Relaxed structures: P6422 TaSi2(10-11) on R-3m Sr2NI(11-20)

3 cells of TaSi2(10-11) on 2 of Sr2NI(11-20), with [2-1-1-3] along [1-10-1]; the film is strained by −0.6% and −2.9% in the plane and +0.7% along its normal. The learned potential PET-MAD placed the film on the substrate, for up to three pairs of terminations. DFT then relaxed up to 6 Å on each side of the interface, with the rest of the substrate held and the rest of the film rigid, and the same atoms of each slab alone.

The interface (18 I, 18 N, 72 Si, 36 Sr and 36 Ta atoms), relaxed in r2SCAN+rVV10:
180
Lattice="2.311 7.7118 0 -13.8658 0 0 0 0 46.08" pbc="T T F"
I -9.245 3.849 7.11
I -2.312 3.849 7.11
Sr -11.874 1.201 7.639
Sr -4.941 1.201 7.639
Sr -6.614 6.509 7.638
Sr 0.319 6.509 7.638
N -6.94 0.003 8.1
N -0.007 0.003 8.1
N -10.405 0.005 9.433
N -3.472 0.005 9.433
I -5.781 3.855 9.462
I 1.152 3.855 9.462
Sr -8.163 1.419 9.598
Sr -1.23 1.419 9.598
Sr -10.332 6.296 9.6
Sr -3.399 6.296 9.6
Sr -11.611 1.29 11.572
Sr -4.678 1.29 11.572
I -9.246 3.854 11.594
I -2.313 3.854 11.594
Sr -6.88 6.424 11.572
Sr 0.053 6.424 11.572
N -4.623 7.711 11.704
N 2.31 7.711 11.704
N -10.399 0 13.578
N -3.466 0 13.578
Sr -8.088 1.315 13.578
Sr -1.155 1.315 13.578
I -5.777 3.856 13.578
I 1.155 3.856 13.578
Sr -10.399 6.397 13.578
Sr -3.466 6.397 13.578
N -6.933 0 15.579
N 0 0 15.579
Sr -11.555 1.315 15.579
Sr -4.622 1.315 15.579
I -9.244 3.856 15.579
I -2.311 3.856 15.579
Sr -6.933 6.397 15.579
Sr 0 6.397 15.579
N -10.399 0 17.581
N -3.466 0 17.581
Sr -8.088 1.315 17.581
Sr -1.155 1.315 17.581
I -5.777 3.856 17.581
I 1.155 3.856 17.581
Sr -10.399 6.397 17.581
Sr -3.466 6.397 17.581
I -9.235 3.805 19.496
I -2.325 3.827 19.47
Sr -6.9 6.379 19.536
Sr -11.562 1.31 19.632
Sr -4.669 1.327 19.588
Sr -0.006 6.414 19.63
N -4.635 7.703 19.558
N 2.304 7.697 19.693
Sr -10.256 6.235 21.417
Sr -3.368 6.374 21.495
N -8.138 7.564 21.494
N -3.448 0.074 21.569
Sr -1.39 1.412 21.601
I -5.842 3.76 21.58
I 1.09 3.886 21.585
Sr -8.203 1.214 21.712
I -2.362 4.012 23.293
I -9.409 3.754 23.39
N -4.561 7.406 23.433
Sr -7.029 6.181 23.484
Sr -4.84 1.415 23.764
Sr -12.002 1.503 23.813
Sr 0.165 6.258 23.916
N -0.528 0.428 24.782
Si -4.352 6.705 24.972
Si -1.389 1.727 25.586
Si -5.138 4.322 25.634
Si -9.766 0.916 25.824
Si 0.244 3.561 25.761
Si -8.983 6.653 25.81
Si -7.537 2.316 26.302
Si -11.492 4.882 26.3
Si -1.477 7.472 26.283
Ta -11.319 7.471 26.651
Si -5.976 6.93 26.818
Si -12.066 1.81 26.891
Ta -3.563 2.35 26.915
Si -2.077 4.378 26.977
Ta -7.398 4.837 26.962
Ta -6.081 0.414 27.376
Ta -9.893 3.022 27.422
Ta 0.07 5.552 27.474
Si -2.079 0.379 27.984
Si -5.906 2.917 28.042
Si -9.763 5.541 28.014
Ta -0.561 2.466 28.07
Ta -4.413 5.032 28.123
Ta -8.242 7.63 28.134
Si -8.346 1.146 28.504
Si -12.215 3.729 28.512
Si -2.235 6.322 28.481
Si -12.893 0.554 29.19
Si -4.286 1.041 29.165
Si -8.123 3.589 29.191
Si -11.963 6.171 29.168
Si -2.862 3.119 29.258
Si -6.711 5.698 29.258
Si -0.74 4.335 29.838
Si -4.594 6.922 29.841
Si -10.758 1.78 29.851
Si -1.42 1.304 30.344
Ta -6.66 1.711 30.401
Si -5.271 3.88 30.354
Ta -10.505 4.285 30.384
Si -9.126 6.455 30.357
Ta -0.495 6.841 30.366
Ta -13.08 2.46 30.965
Ta -3.059 5.049 30.964
Ta -6.91 7.614 30.976
Ta -3.719 1.953 31.553
Si -9.025 2.395 31.603
Ta -7.571 4.524 31.553
Si 0.989 4.966 31.603
Ta -11.422 7.094 31.553
Si -2.863 7.536 31.603
Si -11.527 0.614 32.091
Si -1.513 3.184 32.091
Si -5.365 5.755 32.091
Si -7.403 0.481 32.707
Si -11.255 3.052 32.707
Si -1.24 5.622 32.707
Si -2.164 0.024 32.767
Si -6.015 2.595 32.767
Si -9.867 5.166 32.767
Si -0.025 1.23 33.377
Si -3.876 3.8 33.377
Si -7.728 6.371 33.377
Si -4.54 0.792 33.859
Ta -9.77 1.184 33.881
Si -8.392 3.363 33.859
Ta 0.245 3.755 33.881
Si 1.623 5.934 33.859
Ta -3.607 6.326 33.881
Ta -2.332 1.951 34.461
Ta -6.184 4.521 34.461
Ta -10.035 7.092 34.461
Ta -6.832 1.435 35.058
Si -12.14 1.88 35.088
Ta -10.684 4.005 35.058
Si -2.126 4.45 35.088
Ta -0.669 6.576 35.058
Si -5.977 7.021 35.088
Si -0.785 0.066 35.587
Si -4.637 2.637 35.587
Si -8.489 5.207 35.587
Si -9.126 2.057 36.228
Si -0.517 2.507 36.164
Si 0.889 4.628 36.228
Si -4.369 5.078 36.164
Si -2.963 7.198 36.228
Si -8.221 7.648 36.164
Si -3.135 0.69 36.953
Si -6.987 3.26 36.953
Si -10.838 5.831 36.953
Ta -12.875 0.658 37.353
Ta -2.861 3.229 37.353
Ta -6.712 5.8 37.353
Si -7.678 0.251 37.474
Si -11.53 2.822 37.474
Si -1.516 5.392 37.474
Ta -5.447 1.396 37.942
Ta -9.298 3.967 37.942
Ta 0.716 6.538 37.942
Ta -10.009 0.898 38.417
Ta 0.005 3.469 38.417
Ta -3.847 6.039 38.417
Si -1.295 1.296 38.578
Si -5.147 3.867 38.578
Si -8.998 6.437 38.578
Si -7.781 2.097 39.06
Si -11.633 4.667 39.06
Si -1.618 7.238 39.06

The slab of R-3m Sr2NI(11-20) alone (18 I, 18 N and 36 Sr atoms), relaxed in r2SCAN+rVV10:
72
Lattice="2.311 7.7118 0 -13.8658 0 0 0 0 30.24" pbc="T T F"
I -9.245 3.849 6.647
I -2.312 3.849 6.647
Sr -11.874 1.201 7.176
Sr -4.941 1.201 7.176
Sr -6.614 6.509 7.175
Sr 0.319 6.509 7.175
N -6.94 0.003 7.637
N -0.007 0.003 7.637
N -10.405 0.005 8.97
N -3.472 0.005 8.97
I -5.781 3.855 8.999
I 1.152 3.855 8.999
Sr -8.163 1.419 9.135
Sr -1.23 1.419 9.135
Sr -10.332 6.296 9.136
Sr -3.399 6.296 9.136
Sr -11.611 1.29 11.109
Sr -4.678 1.29 11.109
I -9.246 3.854 11.131
I -2.313 3.854 11.131
Sr -6.88 6.424 11.109
Sr 0.053 6.424 11.109
N -4.623 7.711 11.241
N 2.31 7.711 11.241
N -10.399 0 13.115
N -3.466 0 13.115
Sr -8.088 1.315 13.115
Sr -1.155 1.315 13.115
I -5.777 3.856 13.115
I 1.155 3.856 13.115
Sr -10.399 6.397 13.115
Sr -3.466 6.397 13.115
N -6.933 0 15.116
N 0 0 15.116
Sr -11.555 1.315 15.116
Sr -4.622 1.315 15.116
I -9.244 3.856 15.116
I -2.311 3.856 15.116
Sr -6.933 6.397 15.116
Sr 0 6.397 15.116
N -10.399 0 17.117
N -3.466 0 17.117
Sr -8.088 1.315 17.117
Sr -1.155 1.315 17.117
I -5.777 3.856 17.117
I 1.155 3.856 17.117
Sr -10.399 6.397 17.117
Sr -3.466 6.397 17.117
N -6.932 0 18.991
N 0.001 0 18.991
Sr -11.612 1.284 19.117
Sr -4.679 1.284 19.117
I -9.244 3.855 19.108
I -2.311 3.855 19.108
Sr -6.875 6.428 19.118
Sr 0.058 6.428 19.118
Sr -8.167 1.422 21.099
Sr -1.234 1.422 21.099
Sr -10.318 6.289 21.097
Sr -3.385 6.289 21.097
N -10.398 0 21.265
N -3.465 0 21.265
I -5.778 3.856 21.258
I 1.155 3.856 21.258
N -11.553 7.711 22.575
N -4.62 7.711 22.575
Sr -11.864 1.21 23.038
Sr -4.931 1.21 23.038
Sr -6.617 6.502 23.04
Sr 0.316 6.502 23.04
I -9.244 3.846 23.61
I -2.311 3.846 23.61

The strained slab of P6422 TaSi2(10-11) alone (72 Si and 36 Ta atoms), relaxed in r2SCAN+rVV10:
108
Lattice="2.311 7.7118 0 -13.8658 0 0 0 0 26.88" pbc="T T F"
Si -10.793 0.909 6.627
Si -0.681 3.509 6.647
Si -4.59 6.064 6.636
Si -1.38 1.246 6.783
Si -5.244 3.794 6.78
Si -9.108 6.345 6.781
Si -7.563 2.302 7.395
Si -11.422 4.87 7.393
Si -1.402 7.441 7.393
Si -12.294 1.923 8.022
Ta -3.509 2.261 7.999
Si -2.251 4.463 8.044
Ta -7.358 4.833 7.999
Si -6.119 7.052 8.032
Ta -11.205 7.406 8
Ta -6.115 0.379 8.47
Ta -9.97 2.95 8.468
Ta 0.048 5.525 8.47
Si -2.057 0.31 9.124
Si -5.908 2.879 9.127
Si -9.761 5.447 9.129
Ta -0.63 2.461 9.202
Ta -4.481 5.031 9.193
Ta -8.335 7.602 9.194
Si -8.413 1.159 9.604
Si -12.264 3.73 9.611
Si -2.248 6.299 9.599
Si -4.294 1.01 10.245
Si -8.146 3.581 10.243
Si -11.996 6.153 10.244
Si -12.922 0.547 10.349
Si -6.758 5.687 10.349
Si -2.909 3.115 10.351
Si -10.798 1.763 10.922
Si -0.785 4.335 10.924
Si -4.635 6.903 10.921
Si -1.463 1.304 11.447
Si -5.314 3.876 11.446
Si -9.165 6.447 11.446
Ta -6.691 1.692 11.486
Ta -10.54 4.262 11.488
Ta -0.528 6.833 11.486
Ta -13.114 2.46 12.07
Ta -3.1 5.03 12.07
Ta -6.95 7.601 12.069
Ta -3.763 1.937 12.652
Si -9.069 2.379 12.701
Ta -7.615 4.507 12.652
Si 0.945 4.949 12.701
Ta -11.466 7.078 12.652
Si -2.907 7.52 12.701
Si -11.571 0.597 13.189
Si -1.557 3.168 13.189
Si -5.409 5.738 13.189
Si -7.447 0.465 13.805
Si -11.299 3.035 13.805
Si -1.285 5.606 13.805
Si -2.208 0.008 13.866
Si -6.06 2.579 13.866
Si -9.911 5.149 13.866
Si -0.069 1.213 14.475
Si -3.92 3.784 14.475
Si -7.772 6.354 14.475
Si -4.584 0.776 14.957
Ta -9.814 1.168 14.979
Si -8.436 3.346 14.957
Ta 0.2 3.739 14.979
Si 1.579 5.917 14.957
Ta -3.651 6.309 14.979
Ta -2.376 1.934 15.559
Ta -6.228 4.505 15.559
Ta -10.079 7.075 15.559
Ta -6.876 1.418 16.156
Si -12.184 1.863 16.186
Ta -10.728 3.989 16.156
Si -2.17 4.434 16.186
Ta -0.713 6.56 16.156
Si -6.021 7.004 16.186
Si -0.83 0.05 16.685
Si -4.681 2.62 16.685
Si -8.533 5.191 16.685
Si -9.17 2.041 17.326
Si -0.562 2.491 17.262
Si 0.845 4.611 17.326
Si -4.413 5.061 17.262
Si -3.007 7.182 17.326
Si -8.265 7.632 17.262
Si -3.179 0.673 18.051
Si -7.031 3.244 18.051
Si -10.882 5.814 18.051
Ta -12.919 0.642 18.451
Ta -2.905 3.213 18.451
Ta -6.756 5.783 18.451
Si -7.723 0.235 18.573
Si -11.574 2.805 18.573
Si -1.56 5.376 18.573
Ta -5.491 1.38 19.04
Ta -9.343 3.95 19.04
Ta 0.672 6.521 19.04
Ta -10.054 0.881 19.515
Ta -0.039 3.452 19.515
Ta -3.891 6.023 19.515
Si -1.339 1.28 19.676
Si -5.191 3.85 19.676
Si -9.042 6.421 19.676
Si -7.825 2.08 20.158
Si -11.677 4.651 20.158
Si -1.663 7.221 20.158

The interface (18 I, 18 N, 72 Si, 36 Sr and 36 Ta atoms), relaxed in r2SCAN+rVV10:
180
Lattice="2.311 7.7118 0 -13.8658 0 0 0 0 46.08" pbc="T T F"
I -9.245 3.849 6.777
I -2.312 3.849 6.777
Sr -11.874 1.201 7.306
Sr -4.941 1.201 7.306
Sr -6.614 6.509 7.305
Sr 0.319 6.509 7.305
N -6.94 0.003 7.768
N -0.007 0.003 7.768
N -10.405 0.005 9.1
N -3.472 0.005 9.1
I -5.781 3.855 9.129
I 1.152 3.855 9.129
Sr -8.163 1.419 9.265
Sr -1.23 1.419 9.265
Sr -10.332 6.296 9.267
Sr -3.399 6.296 9.267
Sr -11.611 1.29 11.239
Sr -4.678 1.29 11.239
Sr -6.88 6.424 11.24
Sr 0.053 6.424 11.24
I -9.246 3.854 11.261
I -2.313 3.854 11.261
N -4.623 7.711 11.371
N 2.31 7.711 11.371
N -10.399 0 13.245
N -3.466 0 13.245
Sr -8.088 1.315 13.245
Sr -1.155 1.315 13.245
I -5.777 3.856 13.245
I 1.155 3.856 13.245
Sr -10.399 6.397 13.245
Sr -3.466 6.397 13.245
N -6.933 0 15.246
N 0 0 15.246
Sr -11.555 1.315 15.246
Sr -4.622 1.315 15.246
I -9.244 3.856 15.246
I -2.311 3.856 15.246
Sr -6.933 6.397 15.246
Sr 0 6.397 15.246
N -10.399 0 17.248
N -3.466 0 17.248
Sr -8.088 1.315 17.248
Sr -1.155 1.315 17.248
I -5.777 3.856 17.248
I 1.155 3.856 17.248
Sr -10.399 6.397 17.248
Sr -3.466 6.397 17.248
N -13.825 0 19.133
N -6.967 0.002 19.235
Sr -11.573 1.308 19.236
Sr -4.642 1.421 19.197
I -9.176 3.778 19.218
I -2.288 3.875 19.325
Sr -6.862 6.381 19.288
Sr -0.014 6.446 19.273
N -3.541 0.231 21.015
Sr -10.316 6.276 21.033
Sr -3.333 6.468 21.121
Sr -1.138 1.179 21.206
Sr -8.134 1.354 21.263
I 1.036 3.857 21.407
N -7.972 7.596 21.351
I -5.559 3.861 21.668
N -11.36 7.565 22.719
N -6.603 0.263 22.931
Sr -4.129 1.062 23.23
Sr -11.812 1.25 23.194
I -9.381 3.802 23.26
Sr -7.221 6.185 23.331
I -1.841 5.337 23.901
Sr 1.698 5.923 24.177
Si -4.603 7.69 24.489
Si -9.63 0.899 25.639
Si 0.195 2.809 25.624
Si -1.937 1.973 26.051
Si -9.428 7.226 26.121
Si -5.601 4.726 26.168
Si -6.101 1.631 26.692
Si -9.998 4.253 26.748
Ta -1.447 4.706 26.736
Ta -11.489 2.196 26.804
Si 0.03 6.806 26.804
Ta -5.351 7.346 26.758
Ta -0.107 0.369 27.261
Ta -3.989 2.887 27.269
Ta -7.844 5.455 27.311
Si -3.814 5.409 27.708
Ta -8.514 2.318 27.866
Ta -12.327 4.913 27.918
Ta -2.315 7.469 27.916
Si -10.018 0.213 27.952
Si 0.006 2.875 28.002
Si -2.457 1.034 28.328
Si -6.317 3.583 28.298
Si -10.166 6.179 28.346
Si -12.198 0.912 29.024
Si -2.21 3.49 29.007
Si -6.02 6.017 29.015
Si -6.927 0.433 29.094
Si -10.764 3.021 29.103
Si -0.773 5.575 29.082
Si -4.815 1.644 29.646
Si -8.656 4.215 29.644
Si 1.342 6.786 29.662
Si -3.183 6.329 30.137
Si -9.324 1.202 30.177
Ta -0.72 1.581 30.201
Si 0.688 3.777 30.218
Ta -4.569 4.154 30.204
Ta -8.427 6.722 30.229
Ta -7.123 2.353 30.794
Ta -10.977 4.93 30.8
Ta -0.975 7.487 30.798
Ta -11.643 1.832 31.379
Si -3.084 2.274 31.429
Ta -1.629 4.402 31.379
Si -6.935 4.844 31.429
Ta -5.481 6.973 31.379
Si -10.787 7.415 31.429
Si -5.585 0.492 31.917
Si -9.437 3.063 31.917
Si 0.577 5.633 31.917
Si -1.461 0.36 32.533
Si -5.313 2.93 32.533
Si -9.165 5.501 32.533
Si -0.074 2.474 32.594
Si -3.925 5.044 32.594
Si -7.777 7.615 32.594
Si -7.949 1.108 33.203
Si -11.8 3.679 33.203
Si -1.786 6.249 33.203
Si -12.468 0.67 33.696
Ta -3.831 1.056 33.745
Si -2.454 3.241 33.696
Ta -7.682 3.627 33.745
Si -6.305 5.812 33.696
Ta -11.534 6.197 33.745
Ta -10.254 1.822 34.306
Ta -0.24 4.393 34.306
Ta -4.092 6.964 34.306
Ta -0.891 1.324 34.885
Si -6.217 1.734 34.886
Ta -4.743 3.894 34.885
Si -10.069 4.305 34.886
Ta -8.594 6.465 34.885
Si -0.055 6.875 34.886
Si -12.549 2.523 35.44
Si -2.535 5.094 35.44
Si -6.386 7.665 35.44
Si -8.429 2.385 36.03
Si -12.281 4.955 36.03
Si -2.266 7.526 36.03
Si -3.18 1.958 36.082
Si -7.032 4.529 36.082
Si -10.884 7.099 36.082
Si -11.052 0.594 36.751
Si -1.038 3.165 36.751
Si -4.89 5.736 36.751
Si -1.729 0.14 37.039
Si -5.581 2.71 37.039
Si -9.433 5.281 37.039
Ta -6.915 0.544 37.217
Ta -10.767 3.115 37.217
Ta -0.753 5.685 37.217
Ta -13.383 1.262 37.823
Ta -3.369 3.833 37.823
Ta -7.22 6.404 37.823
Ta -4.035 0.801 38.323
Ta -7.886 3.371 38.323
Ta -11.738 5.942 38.323
Si -9.214 1.187 38.417
Si 0.801 3.758 38.417
Si -3.051 6.329 38.417
Si -1.692 2.235 38.993
Si -5.543 4.806 38.993
Si -9.395 7.377 38.993
Si -5.714 2.413 39.388
Si -9.566 4.984 39.388
Si 0.448 7.555 39.388

The strained slab of P6422 TaSi2(10-11) alone (72 Si and 36 Ta atoms), relaxed in r2SCAN+rVV10:
108
Lattice="2.311 7.7118 0 -13.8658 0 0 0 0 26.88" pbc="T T F"
Si -9.606 0.738 6.514
Si 0.409 3.309 6.514
Si -3.443 5.88 6.514
Si -1.72 2.159 7.031
Si -5.572 4.73 7.031
Si -9.424 7.301 7.031
Si -6.04 1.725 7.537
Si -9.892 4.295 7.537
Si 0.122 6.866 7.537
Ta -11.424 2.26 7.639
Ta -1.41 4.831 7.639
Ta -5.262 7.402 7.639
Ta -0.061 0.429 8.148
Ta -3.913 2.999 8.148
Ta -7.765 5.57 8.148
Ta -8.425 2.398 8.744
Ta -12.277 4.969 8.744
Ta -2.263 7.54 8.744
Si -9.951 0.328 8.862
Si 0.064 2.899 8.862
Si -3.788 5.469 8.862
Si -2.406 1.091 9.212
Si -6.258 3.661 9.211
Si -10.109 6.232 9.212
Si -12.131 0.983 9.883
Si -2.117 3.553 9.883
Si -5.968 6.124 9.883
Si -6.859 0.527 9.952
Si -10.711 3.097 9.952
Si -0.696 5.668 9.952
Si -4.742 1.72 10.512
Si -8.594 4.29 10.512
Si 1.42 6.861 10.512
Si -9.261 1.287 11.067
Ta -0.657 1.661 11.098
Si 0.753 3.858 11.067
Ta -4.509 4.232 11.098
Si -3.099 6.428 11.067
Ta -8.36 6.802 11.098
Ta -7.058 2.43 11.677
Ta -10.91 5.001 11.677
Ta -0.895 7.572 11.677
Ta -11.574 1.912 12.256
Si -3.015 2.354 12.306
Ta -1.56 4.482 12.256
Si -6.866 4.924 12.306
Ta -5.412 7.053 12.256
Si -10.718 7.495 12.306
Si -5.516 0.572 12.794
Si -9.368 3.143 12.794
Si 0.646 5.713 12.794
Si -1.392 0.44 13.41
Si -5.244 3.01 13.41
Si -9.096 5.581 13.41
Si -0.005 2.554 13.47
Si -3.856 5.124 13.47
Si -7.708 7.695 13.47
Si -7.88 1.188 14.079
Si -11.731 3.759 14.079
Si -1.717 6.329 14.079
Si -12.399 0.75 14.573
Ta -3.762 1.136 14.622
Si -2.385 3.321 14.573
Ta -7.613 3.707 14.622
Si -6.236 5.892 14.573
Ta -11.465 6.277 14.622
Ta -10.185 1.902 15.182
Ta -0.171 4.473 15.182
Ta -4.023 7.044 15.182
Ta -0.822 1.404 15.761
Si -6.148 1.814 15.762
Ta -4.674 3.974 15.761
Si -10 4.385 15.762
Ta -8.525 6.545 15.761
Si 0.014 6.955 15.762
Si -8.628 0.033 16.317
Si -12.48 2.603 16.317
Si -2.466 5.174 16.317
Si -8.36 2.465 16.906
Si -12.212 5.035 16.906
Si -2.197 7.606 16.906
Si -3.111 2.038 16.959
Si -6.963 4.609 16.959
Si -10.815 7.179 16.959
Si -10.983 0.674 17.628
Si -0.969 3.245 17.628
Si -4.821 5.816 17.628
Si -1.661 0.22 17.915
Si -5.512 2.79 17.915
Si -9.364 5.361 17.915
Ta -6.846 0.624 18.094
Ta -10.698 3.195 18.094
Ta -0.684 5.765 18.094
Ta -13.314 1.343 18.699
Ta -3.3 3.913 18.699
Ta -7.151 6.484 18.699
Ta -3.966 0.881 19.199
Ta -7.817 3.451 19.199
Ta -11.669 6.022 19.199
Si -9.145 1.267 19.293
Si 0.87 3.838 19.293
Si -2.982 6.409 19.293
Si -1.623 2.315 19.87
Si -5.474 4.886 19.87
Si -9.326 7.457 19.87
Si -5.645 2.494 20.264
Si -9.497 5.064 20.264
Si 0.517 7.635 20.264

The interface (18 I, 18 N, 72 Si, 36 Sr and 36 Ta atoms), relaxed in r2SCAN+rVV10:
180
Lattice="2.311 7.7118 0 -13.8658 0 0 0 0 46.08" pbc="T T F"
I -9.245 3.849 7.132
I -2.312 3.849 7.132
Sr -11.874 1.201 7.661
Sr -4.941 1.201 7.661
Sr -6.614 6.509 7.66
Sr 0.319 6.509 7.66
N -6.94 0.003 8.122
N -0.007 0.003 8.122
N -10.405 0.005 9.455
N -3.472 0.005 9.455
I -5.781 3.855 9.484
I 1.152 3.855 9.484
Sr -8.163 1.419 9.62
Sr -1.23 1.419 9.62
Sr -10.332 6.296 9.622
Sr -3.399 6.296 9.622
Sr -11.611 1.29 11.594
Sr -4.678 1.29 11.594
I -9.246 3.854 11.616
I -2.313 3.854 11.616
Sr -6.88 6.424 11.594
Sr 0.053 6.424 11.594
N -4.623 7.711 11.726
N 2.31 7.711 11.726
N -10.399 0 13.6
N -3.466 0 13.6
Sr -8.088 1.315 13.6
Sr -1.155 1.315 13.6
I -5.777 3.856 13.6
I 1.155 3.856 13.6
Sr -10.399 6.397 13.6
Sr -3.466 6.397 13.6
N -6.933 0 15.601
N 0 0 15.601
Sr -11.555 1.315 15.601
Sr -4.622 1.315 15.601
I -9.244 3.856 15.601
I -2.311 3.856 15.601
Sr -6.933 6.397 15.601
Sr 0 6.397 15.601
N -10.399 0 17.602
N -3.466 0 17.602
Sr -8.088 1.315 17.602
Sr -1.155 1.315 17.602
I -5.777 3.856 17.602
I 1.155 3.856 17.602
Sr -10.399 6.397 17.602
Sr -3.466 6.397 17.602
I -2.305 3.908 19.468
N -6.944 0.047 19.633
N -0.042 0.005 19.649
Sr -4.675 1.339 19.582
I -9.216 3.827 19.557
Sr -6.88 6.414 19.644
Sr -0.018 6.385 19.57
Sr -11.58 1.232 19.663
Sr -1.334 1.459 21.354
N -3.406 0.087 21.537
I -5.66 3.98 21.549
Sr -8.194 1.407 21.627
I -12.557 3.689 21.647
Sr -10.155 6.115 21.708
N -8.131 7.658 21.66
Sr -3.43 6.548 21.759
I -2.232 3.968 23.252
Sr 0.291 6.289 23.326
N -6.933 0.308 23.583
Sr -4.608 1.599 23.641
I -8.618 3.858 23.701
Sr -12.236 1.149 23.763
Sr -6.937 6.61 23.787
N -11.158 6.583 24.007
Si -7.225 0.743 25.246
Si -11.049 3.244 25.741
Ta -10.879 5.974 25.797
Si -0.965 5.758 25.882
Si -1.519 2.549 26.148
Ta -6.949 3.244 26.211
Si -5.304 5.164 26.156
Si -11.449 0.014 26.35
Ta -2.993 0.545 26.344
Ta -9.399 1.354 26.785
Ta 0.57 3.857 26.791
Ta -3.224 6.443 26.827
Si -5.442 1.26 26.952
Si -9.277 3.908 27.235
Ta -0.041 0.75 27.349
Ta -3.896 3.272 27.345
Si 0.828 6.364 27.32
Ta -7.69 5.891 27.415
Si -5.539 7.196 27.711
Si -11.728 2.022 27.816
Si -1.74 4.534 27.853
Si -7.548 1.891 28.444
Si -6.173 3.968 28.539
Si -11.449 4.451 28.463
Si -10.05 6.536 28.483
Si -1.419 6.998 28.509
Si -2.336 1.41 28.592
Si -10.211 0.047 29.142
Si -0.212 2.609 29.134
Si -4.063 5.168 29.122
Si -4.73 2.155 29.599
Ta -9.959 2.573 29.632
Si -8.591 4.748 29.629
Si 1.439 7.303 29.621
Ta -3.798 7.687 29.637
Ta 0.052 5.123 29.693
Ta -6.374 5.896 30.245
Ta -12.533 0.741 30.266
Ta -2.522 3.322 30.28
Ta -3.183 0.23 30.849
Ta -7.028 2.805 30.839
Ta -10.889 5.379 30.833
Si -8.479 0.677 30.863
Si -12.337 3.24 30.873
Si -2.329 5.817 30.888
Si -0.969 1.463 31.374
Si -4.821 4.034 31.374
Si -8.672 6.604 31.374
Si -10.711 1.331 31.99
Si -0.697 3.901 31.99
Si -4.548 6.472 31.99
Si -5.472 0.874 32.05
Si -9.323 3.445 32.05
Si 0.691 6.015 32.05
Si -3.333 2.079 32.66
Si -7.184 4.65 32.66
Si -11.036 7.22 32.66
Si -7.852 1.641 33.153
Ta -13.08 2.027 33.202
Si -11.703 4.212 33.153
Ta -3.066 4.598 33.202
Si -1.689 6.782 33.153
Ta -6.918 7.168 33.202
Ta -1.791 0.216 33.775
Ta -5.643 2.787 33.775
Ta -9.495 5.357 33.775
Ta -10.145 2.269 34.335
Ta -0.131 4.839 34.335
Ta -3.982 7.41 34.335
Si -11.608 0.144 34.382
Si -1.594 2.715 34.382
Si -5.445 5.286 34.382
Si -4.11 0.911 34.885
Si -7.962 3.482 34.885
Si -11.813 6.052 34.885
Si 0.031 0.784 35.506
Si -3.821 3.355 35.506
Si -7.673 5.926 35.506
Si -8.581 0.331 35.557
Si -12.433 2.901 35.557
Si -2.418 5.472 35.557
Si -6.426 1.523 36.196
Si -10.277 4.094 36.196
Si -0.263 6.665 36.196
Ta -2.333 1.495 36.617
Ta -6.184 4.066 36.617
Ta -10.036 6.637 36.617
Si -10.965 1.097 36.682
Si -0.951 3.668 36.682
Si -4.802 6.239 36.682
Ta -8.722 2.252 37.282
Ta 1.292 4.823 37.282
Ta -2.56 7.394 37.282
Ta -13.294 1.753 37.835
Ta -3.28 4.324 37.835
Ta -7.131 6.894 37.835
Si -4.711 2.166 37.943
Si -8.562 4.736 37.943
Si 1.452 7.307 37.943
Si -7.187 0.383 38.398
Si -11.039 2.954 38.398
Si -1.024 5.524 38.398
Si -2.973 0.435 39.004
Si -1.705 2.548 38.981
Si -6.824 3.006 39.004
Si -5.557 5.119 38.981
Si -10.676 5.577 39.004
Si -9.408 7.689 38.981
